Relaxed surfaces of AlFeCo2 (P4/mmm)

Miller indices refer to the conventional cell with roughly a = 2.9 Å, c = 5.7 Å. A slab's termination, or an adsorbate's site, needn't be the most stable one. Unless it was free, the lattice is the bulk crystal's, which may come from another functional.

A (110) slab (6 Al, 12 Co and 6 Fe atoms, net moment 32.5 μB), relaxed in r2SCAN:
24
Lattice="4.02 0 0 0 5.6487 0 0 0 24.19" pbc="T T F"
Al 2.01 0 7.013
Co 0 1.436 7.099
Fe 2.01 2.824 7.122
Co 0 4.213 7.099
Al 0 0 9.094
Co 2.01 1.463 9.078
Fe 0 2.824 9.063
Co 2.01 4.185 9.078
Al 2.01 0 11.1
Co 0 1.467 11.088
Fe 2.01 2.824 11.087
Co 0 4.182 11.088
Al 0 0 13.09
Co 2.01 1.467 13.102
Fe 0 2.824 13.103
Co 2.01 4.182 13.102
Al 2.01 0 15.096
Co 0 1.463 15.112
Fe 2.01 2.824 15.127
Co 0 4.185 15.112
Co 2.01 1.436 17.091
Fe 0 2.824 17.068
Co 2.01 4.213 17.091
Al 0 0 17.177

A (102) slab (6 Al, 12 Co and 6 Fe atoms, net moment 32.7 μB), relaxed in r2SCAN:
24
Lattice="2.8426 0 0 0 8.0143 0 0 0 24.23" pbc="T T F"
Co 1.421 1.91 7.075
Al 0 3.956 7.099
Co 1.421 6.021 7.125
Fe 0 8.003 7.154
Al 0 1.974 9.106
Fe 0 5.971 9.085
Co 1.421 7.943 9.078
Co 1.421 4.01 9.161
Co 1.421 1.985 11.146
Fe 0 3.959 11.118
Co 1.421 5.927 11.07
Al 0 7.961 11.121
Fe 0 1.936 13.112
Co 1.421 3.91 13.084
Al 0 5.948 13.109
Co 1.421 7.982 13.16
Co 1.421 1.885 15.069
Al 0 3.921 15.124
Fe 0 7.939 15.145
Co 1.421 5.966 15.152
Al 0 1.939 17.131
Fe 0 5.906 17.076
Co 1.421 7.888 17.105
Co 1.421 3.985 17.155

A (001) slab (3 Al, 6 Co and 3 Fe atoms, net moment 16.6 μB), relaxed in r2SCAN with the first 4 atoms held:
12
Lattice="2.8426 0 0 0 2.8426 0 0 0 29.6231" pbc="T T F"
Al 0 0 12.719
Co 1.421 1.421 14.182
Fe 0 0 15.543
Co 1.421 1.421 16.904
Al 0 0 7.124
Co 1.421 1.421 8.479
Fe 0 0 9.896
Co 1.421 1.421 11.238
Al 0 0 18.379
Co 1.421 1.421 19.822
Fe 0 0 21.229
Co 1.421 1.421 22.542

A (103) slab (14 Al, 28 Co and 14 Fe atoms, net moment 77.7 μB), relaxed in r2SCAN:
56
Lattice="2.8426 0 0 0 20.4578 0 0 0 25.1283" pbc="T T F"
Al 0 0.122 7.094
Co 1.421 2.06 7.483
Co 1.421 12.148 7.595
Fe 0 3.97 7.894
Fe 0 14.088 7.941
Co 1.421 5.867 8.212
Co 1.421 16 8.197
Al 0 7.861 8.648
Al 0 18.012 8.619
Co 1.421 9.889 9.027
Co 1.421 20.02 9.009
Fe 0 1.567 9.387
Fe 0 11.783 9.457
Co 1.421 3.502 9.763
Co 1.421 13.717 9.831
Al 0 5.502 10.215
Al 0 15.709 10.224
Co 1.421 17.704 10.641
Co 1.421 7.485 10.654
Fe 0 9.43 10.966
Fe 0 19.639 10.963
Co 1.421 1.121 11.295
Co 1.421 11.359 11.372
Al 0 3.121 11.766
Al 0 13.348 11.831
Co 1.421 5.106 12.219
Co 1.421 15.34 12.239
Fe 0 7.049 12.564
Fe 0 17.278 12.564
Co 1.421 8.992 12.909
Co 1.421 19.215 12.889
Al 0 0.75 13.297
Al 0 10.976 13.362
Co 1.421 2.739 13.757
Co 1.421 12.977 13.834
Fe 0 4.668 14.162
Fe 0 14.917 14.165
Co 1.421 6.613 14.474
Co 1.421 16.852 14.487
Al 0 8.596 14.914
Al 0 18.846 14.905
Co 1.421 0.381 15.298
Co 1.421 10.595 15.365
Fe 0 2.315 15.671
Fe 0 12.531 15.742
Co 1.421 4.209 16.102
Co 1.421 14.536 16.119
Al 0 6.236 16.48
Al 0 16.544 16.509
Co 1.421 8.231 16.917
Co 1.421 18.555 16.931
Fe 0 0.01 17.188
Fe 0 10.128 17.234
Co 1.421 1.95 17.533
Co 1.421 12.038 17.645
Al 0 13.976 18.034
